Relaxed structures from a DFT study of CHOH adsorbed on Rh(111) precovered with 6.0 CO per nm²

They can include metastable forms and reference structures, such as a clean host or a free molecule. Learned potentials proposed many of the starting structures, and made any amorphous part.

A slab (C7H2O7Rh64), relaxed in rev-vdW-DF2 with the first 32 atoms held:
80
Lattice="10.7803 0 0 -5.3901 9.336 0 0 0 22.5" pbc="T T F"
Rh 0 1.556 6
Rh 2.695 1.556 6
Rh 5.39 1.556 6
Rh 8.085 1.556 6
Rh -1.347 3.89 6
Rh 1.347 3.89 6
Rh 4.043 3.89 6
Rh 6.738 3.89 6
Rh -2.695 6.224 6
Rh 0 6.224 6
Rh 2.695 6.224 6
Rh 5.39 6.224 6
Rh -4.043 8.558 6
Rh -1.348 8.558 6
Rh 1.348 8.558 6
Rh 4.043 8.558 6
Rh 1.347 0.778 8.2
Rh 4.043 0.778 8.2
Rh 6.738 0.778 8.2
Rh 9.433 0.778 8.2
Rh 0 3.112 8.2
Rh 2.695 3.112 8.2
Rh 5.39 3.112 8.2
Rh 8.085 3.112 8.2
Rh -1.347 5.446 8.2
Rh 1.347 5.446 8.2
Rh 4.043 5.446 8.2
Rh 6.738 5.446 8.2
Rh -2.695 7.78 8.2
Rh 0 7.78 8.2
Rh 2.695 7.78 8.2
Rh 5.39 7.78 8.2
Rh 5.389 0 10.361
Rh -1.352 2.341 10.366
Rh 1.343 2.342 10.366
Rh 4.037 2.337 10.358
Rh 6.734 2.332 10.362
Rh 0.002 4.67 10.356
Rh 2.69 4.678 10.379
Rh 5.391 4.67 10.358
Rh 8.075 4.673 10.366
Rh -1.347 7.009 10.359
Rh 1.339 7.006 10.364
Rh 4.033 6.998 10.358
Rh 6.733 7.003 10.377
Rh -2.696 9.33 10.361
Rh 2.7 9.327 10.382
Rh 5.374 9.335 10.364
Rh 4.088 8.566 12.538
Rh -0.037 1.559 12.583
Rh 5.416 1.571 12.593
Rh -1.341 3.911 12.59
Rh 1.346 3.888 12.589
Rh 4.033 3.851 12.576
Rh 6.686 3.915 12.591
Rh -2.701 6.21 12.592
Rh -0.015 6.221 12.591
Rh -4.069 8.593 12.583
Rh -1.387 8.553 12.582
Rh 1.317 8.575 12.646
Rh 2.69 1.562 12.659
Rh 8.064 1.562 12.655
Rh 2.713 6.245 12.707
Rh 5.353 6.224 12.715
C -1.336 2.35 14.002
C 2.674 3.134 14.025
C 6.805 5.413 14.043
C 1.247 7.011 14.032
C -2.691 9.307 14.01
C 6.705 0.829 14.069
C 4.059 6.51 14.237
O 4.126 7.83 14.715
H 3.973 5.785 15.063
O 6.637 0.845 15.249
O -1.248 2.402 15.182
O 2.696 3.262 15.202
O 6.891 5.362 15.222
O 1.214 6.993 15.221
O -2.72 9.2 15.188
H 3.43 8.004 15.392

A slab (C7H2O7Rh64), relaxed in rev-vdW-DF2 with the first 32 atoms held:
80
Lattice="10.7803 0 0 -5.3901 9.336 0 0 0 22.5" pbc="T T F"
Rh 0 1.556 6
Rh 2.695 1.556 6
Rh 5.39 1.556 6
Rh 8.085 1.556 6
Rh -1.347 3.89 6
Rh 1.347 3.89 6
Rh 4.043 3.89 6
Rh 6.738 3.89 6
Rh -2.695 6.224 6
Rh 0 6.224 6
Rh 2.695 6.224 6
Rh 5.39 6.224 6
Rh -4.043 8.558 6
Rh -1.348 8.558 6
Rh 1.348 8.558 6
Rh 4.043 8.558 6
Rh 1.347 0.778 8.2
Rh 4.043 0.778 8.2
Rh 6.738 0.778 8.2
Rh 9.433 0.778 8.2
Rh 0 3.112 8.2
Rh 2.695 3.112 8.2
Rh 5.39 3.112 8.2
Rh 8.085 3.112 8.2
Rh -1.347 5.446 8.2
Rh 1.347 5.446 8.2
Rh 4.043 5.446 8.2
Rh 6.738 5.446 8.2
Rh -2.695 7.78 8.2
Rh 0 7.78 8.2
Rh 2.695 7.78 8.2
Rh 5.39 7.78 8.2
Rh -4.039 7 10.346
Rh 2.682 0.013 10.378
Rh 5.387 -0.001 10.371
Rh 8.078 0.004 10.367
Rh 10.773 0.009 10.366
Rh 1.345 2.322 10.367
Rh 4.049 2.321 10.354
Rh 6.743 2.34 10.383
Rh 9.427 2.337 10.385
Rh -2.698 4.678 10.373
Rh -0.001 4.661 10.371
Rh 2.689 4.674 10.353
Rh 5.382 4.672 10.368
Rh -1.351 7.001 10.367
Rh 1.348 6.993 10.368
Rh 4.035 7.008 10.363
Rh 5.383 1.558 12.514
Rh 2.711 6.205 12.496
Rh -2.738 6.288 12.521
Rh 0.002 1.553 12.579
Rh 8.043 1.576 12.555
Rh 1.336 3.888 12.586
Rh 4.03 3.888 12.581
Rh 5.38 6.229 12.589
Rh -4.056 8.537 12.599
Rh -1.343 8.552 12.595
Rh 2.72 1.572 12.671
Rh -1.363 3.902 12.709
Rh 6.739 3.902 12.724
Rh -0.005 6.232 12.666
Rh 1.353 8.536 12.717
Rh 3.995 8.548 12.694
C 5.295 4.708 14.016
C -5.346 9.334 13.986
C 0.087 4.67 14.056
C -0.093 7.785 14.089
C 8.084 3.693 14.212
C 2.655 8.742 14.237
C 2.873 1.719 14.509
O 7.973 0.698 14.758
H 2.734 7.982 15.033
O 0.073 0.113 15.175
O 0.219 4.622 15.231
O 5.163 4.783 15.191
O -0.192 7.834 15.266
O 8.091 3.587 15.38
H 8.657 0.849 15.454
O 2.97 1.798 15.652

A slab (C7H2O7Rh64), relaxed in rev-vdW-DF2 with the first 32 atoms held:
80
Lattice="10.7803 0 0 -5.3901 9.336 0 0 0 22.5" pbc="T T F"
Rh 0 1.556 6
Rh 2.695 1.556 6
Rh 5.39 1.556 6
Rh 8.085 1.556 6
Rh -1.347 3.89 6
Rh 1.347 3.89 6
Rh 4.043 3.89 6
Rh 6.738 3.89 6
Rh -2.695 6.224 6
Rh 0 6.224 6
Rh 2.695 6.224 6
Rh 5.39 6.224 6
Rh -4.043 8.558 6
Rh -1.348 8.558 6
Rh 1.348 8.558 6
Rh 4.043 8.558 6
Rh 1.347 0.778 8.2
Rh 4.043 0.778 8.2
Rh 6.738 0.778 8.2
Rh 9.433 0.778 8.2
Rh 0 3.112 8.2
Rh 2.695 3.112 8.2
Rh 5.39 3.112 8.2
Rh 8.085 3.112 8.2
Rh -1.347 5.446 8.2
Rh 1.347 5.446 8.2
Rh 4.043 5.446 8.2
Rh 6.738 5.446 8.2
Rh -2.695 7.78 8.2
Rh 0 7.78 8.2
Rh 2.695 7.78 8.2
Rh 5.39 7.78 8.2
Rh 9.432 2.328 10.347
Rh -0.002 0.004 10.357
Rh 2.694 0.008 10.382
Rh 5.383 0.005 10.365
Rh 8.081 0.001 10.375
Rh 1.358 2.336 10.382
Rh 4.033 2.325 10.364
Rh 6.736 2.327 10.35
Rh -2.692 4.685 10.355
Rh -0.004 4.678 10.37
Rh 2.677 4.67 10.372
Rh 5.377 4.676 10.374
Rh -4.035 7.011 10.363
Rh -1.344 7.006 10.372
Rh 1.353 7.006 10.364
Rh 4.038 7.001 10.359
Rh 8.071 1.626 12.512
Rh -0.045 1.546 12.556
Rh 2.685 1.643 12.647
Rh 5.399 1.55 12.579
Rh -1.366 3.88 12.586
Rh 4.063 3.902 12.575
Rh 6.775 3.882 12.581
Rh 0.009 6.189 12.59
Rh 5.398 6.221 12.585
Rh -2.689 6.259 12.577
Rh 2.692 6.264 12.567
Rh 1.353 3.866 12.747
Rh -4.043 8.571 12.651
Rh -1.359 8.575 12.658
Rh 1.34 8.561 12.679
Rh 4.029 8.555 12.668
C 10.743 0.033 13.997
C -0.054 4.701 14.034
C 5.49 4.714 13.954
C 5.389 0.043 14.057
C -2.701 7.772 14.07
C 2.682 7.763 14.085
C 2.324 2.792 14.3
H 3.158 3.468 14.616
O 5.452 4.689 15.139
O 0.007 0.237 15.178
O 5.372 0.181 15.229
O -0.196 4.762 15.207
O -2.712 7.658 15.242
H 1.102 1.619 15.313
O 2.687 7.628 15.255
O 1.8 2.32 15.419

A slab (C7H2O7Rh64), relaxed in rev-vdW-DF2 with the first 32 atoms held:
80
Lattice="10.7803 0 0 -5.3901 9.336 0 0 0 22.5" pbc="T T F"
Rh 0 1.556 6
Rh 2.695 1.556 6
Rh 5.39 1.556 6
Rh 8.085 1.556 6
Rh -1.347 3.89 6
Rh 1.347 3.89 6
Rh 4.043 3.89 6
Rh 6.738 3.89 6
Rh -2.695 6.224 6
Rh 0 6.224 6
Rh 2.695 6.224 6
Rh 5.39 6.224 6
Rh -4.043 8.558 6
Rh -1.348 8.558 6
Rh 1.348 8.558 6
Rh 4.043 8.558 6
Rh 1.347 0.778 8.2
Rh 4.043 0.778 8.2
Rh 6.738 0.778 8.2
Rh 9.433 0.778 8.2
Rh 0 3.112 8.2
Rh 2.695 3.112 8.2
Rh 5.39 3.112 8.2
Rh 8.085 3.112 8.2
Rh -1.347 5.446 8.2
Rh 1.347 5.446 8.2
Rh 4.043 5.446 8.2
Rh 6.738 5.446 8.2
Rh -2.695 7.78 8.2
Rh 0 7.78 8.2
Rh 2.695 7.78 8.2
Rh 5.39 7.78 8.2
Rh 5.388 0.001 10.362
Rh 1.347 2.336 10.37
Rh 4.04 2.339 10.366
Rh 6.733 2.339 10.375
Rh 9.425 2.341 10.364
Rh 0.001 4.66 10.354
Rh 2.695 4.661 10.352
Rh 5.396 4.665 10.369
Rh 8.079 4.667 10.37
Rh -1.353 7.008 10.372
Rh 1.341 7.008 10.36
Rh 4.038 6.991 10.356
Rh 6.73 7.006 10.381
Rh -2.699 9.333 10.36
Rh 2.697 9.333 10.373
Rh 5.382 9.333 10.382
Rh 1.337 3.958 12.519
Rh 4.037 8.558 12.539
Rh 8.068 1.571 12.65
Rh -1.332 3.874 12.583
Rh 4.012 3.868 12.569
Rh 6.727 3.937 12.577
Rh 0.019 6.206 12.587
Rh 2.706 6.22 12.63
Rh -1.355 8.53 12.583
Rh -4.058 8.604 12.561
Rh 1.347 8.573 12.559
Rh 0.005 1.569 12.677
Rh 2.69 1.552 12.677
Rh 5.391 1.552 12.687
Rh -2.717 6.223 12.666
Rh 5.344 6.225 12.734
C -1.321 7.014 14.002
C 6.737 0.73 14.057
C 1.345 0.79 14.088
C -1.349 2.374 14.054
C 4.052 2.358 14.057
C 6.749 5.451 14.093
C 3.956 6.521 14.199
O 4.023 7.861 14.663
H 3.872 5.813 15.041
O 6.799 0.54 15.226
O -1.372 2.478 15.23
O 4.044 2.522 15.228
O -1.213 7.064 15.18
O 1.339 0.638 15.257
O 6.764 5.307 15.265
H 3.273 8.092 15.26

A slab (C7H2O7Rh64), relaxed in rev-vdW-DF2 with the first 32 atoms held:
80
Lattice="10.7803 0 0 -5.3901 9.336 0 0 0 22.5" pbc="T T F"
Rh 0 1.556 6
Rh 2.695 1.556 6
Rh 5.39 1.556 6
Rh 8.085 1.556 6
Rh -1.347 3.89 6
Rh 1.347 3.89 6
Rh 4.043 3.89 6
Rh 6.738 3.89 6
Rh -2.695 6.224 6
Rh 0 6.224 6
Rh 2.695 6.224 6
Rh 5.39 6.224 6
Rh -4.043 8.558 6
Rh -1.348 8.558 6
Rh 1.348 8.558 6
Rh 4.043 8.558 6
Rh 1.347 0.778 8.2
Rh 4.043 0.778 8.2
Rh 6.738 0.778 8.2
Rh 9.433 0.778 8.2
Rh 0 3.112 8.2
Rh 2.695 3.112 8.2
Rh 5.39 3.112 8.2
Rh 8.085 3.112 8.2
Rh -1.347 5.446 8.2
Rh 1.347 5.446 8.2
Rh 4.043 5.446 8.2
Rh 6.738 5.446 8.2
Rh -2.695 7.78 8.2
Rh 0 7.78 8.2
Rh 2.695 7.78 8.2
Rh 5.39 7.78 8.2
Rh -0.005 0.011 10.358
Rh 2.69 0.007 10.359
Rh 5.385 0.021 10.396
Rh 8.078 0.007 10.364
Rh 1.349 2.335 10.369
Rh 4.046 2.322 10.366
Rh 6.728 2.323 10.372
Rh 9.429 2.335 10.372
Rh -0.007 4.676 10.368
Rh 2.687 4.672 10.361
Rh 5.388 4.672 10.35
Rh 8.079 4.67 10.368
Rh -4.041 6.998 10.353
Rh -1.341 7.007 10.368
Rh 1.336 7.004 10.366
Rh 4.037 6.995 10.354
Rh 5.383 6.266 12.51
Rh 2.698 1.54 12.581
Rh 8.06 1.541 12.578
Rh -0.009 1.58 12.572
Rh 4.052 3.884 12.557
Rh 6.717 3.888 12.585
Rh -2.731 6.214 12.594
Rh 2.709 6.206 12.599
Rh -0.015 6.274 12.579
Rh -4.067 8.547 12.582
Rh 1.345 8.545 12.649
Rh 4.056 8.539 12.582
Rh -1.351 3.893 12.668
Rh 1.329 3.89 12.652
Rh -1.356 8.559 12.663
Rh 5.362 1.638 12.807
C 2.629 0 14.002
C 2.732 4.663 13.959
C 8.064 4.687 14.009
C 2.76 9.324 13.982
C -0.008 3.093 14.073
C -0.002 7.745 14.067
C 5.424 1.762 14.706
O 2.909 4.6 15.144
O 2.548 0.067 15.182
O 8.215 0.062 15.165
H 6.095 1.057 15.228
O 0.001 2.972 15.245
H 4.181 3.168 15.244
O 7.94 4.725 15.185
O 0.002 7.674 15.246
O 4.822 2.49 15.589

A slab (C6O6Rh64), relaxed in rev-vdW-DF2 with the first 32 atoms held:
76
Lattice="10.7803 0 0 -5.3901 9.336 0 0 0 22.5" pbc="T T F"
Rh 0 1.556 6
Rh 2.695 1.556 6
Rh 5.39 1.556 6
Rh 8.085 1.556 6
Rh -1.347 3.89 6
Rh 1.347 3.89 6
Rh 4.043 3.89 6
Rh 6.738 3.89 6
Rh -2.695 6.224 6
Rh 0 6.224 6
Rh 2.695 6.224 6
Rh 5.39 6.224 6
Rh -4.043 8.558 6
Rh -1.348 8.558 6
Rh 1.348 8.558 6
Rh 4.043 8.558 6
Rh 1.347 0.778 8.2
Rh 4.043 0.778 8.2
Rh 6.738 0.778 8.2
Rh 9.433 0.778 8.2
Rh 0 3.112 8.2
Rh 2.695 3.112 8.2
Rh 5.39 3.112 8.2
Rh 8.085 3.112 8.2
Rh -1.347 5.446 8.2
Rh 1.347 5.446 8.2
Rh 4.043 5.446 8.2
Rh 6.738 5.446 8.2
Rh -2.695 7.78 8.2
Rh 0 7.78 8.2
Rh 2.695 7.78 8.2
Rh 5.39 7.78 8.2
Rh 10.772 0.006 10.348
Rh -1.347 7.014 10.35
Rh 4.029 7.013 10.344
Rh 2.698 -0.001 10.364
Rh 5.389 0.004 10.368
Rh 8.083 0.001 10.372
Rh -1.35 2.338 10.369
Rh 1.341 2.338 10.37
Rh 4.039 2.334 10.363
Rh 6.737 2.328 10.363
Rh -0.002 4.672 10.356
Rh 2.687 4.666 10.372
Rh 5.392 4.669 10.36
Rh 8.078 4.67 10.367
Rh -4.043 7.007 10.37
Rh 1.341 7.005 10.368
Rh 4.094 8.527 12.51
Rh -0.045 1.545 12.591
Rh 5.415 1.575 12.586
Rh -1.342 3.908 12.589
Rh 1.34 3.888 12.584
Rh 4.026 3.886 12.597
Rh 6.685 3.914 12.59
Rh -2.686 6.208 12.588
Rh -0.036 6.224 12.582
Rh 2.704 6.243 12.593
Rh 5.357 6.24 12.595
Rh -4.079 8.589 12.592
Rh -1.387 8.554 12.582
Rh 2.691 1.567 12.652
Rh 8.067 1.555 12.667
Rh 1.339 8.572 12.663
C -1.337 2.35 14.011
C 2.674 3.153 14.031
C 6.725 5.441 13.988
C 1.355 6.997 13.998
C -2.703 9.309 14.008
C 6.7 0.8 14.081
O -1.25 2.43 15.187
O 2.666 3.25 15.207
O 6.726 5.468 15.169
O 1.329 6.865 15.172
O -2.713 9.214 15.185
O 6.592 0.856 15.252
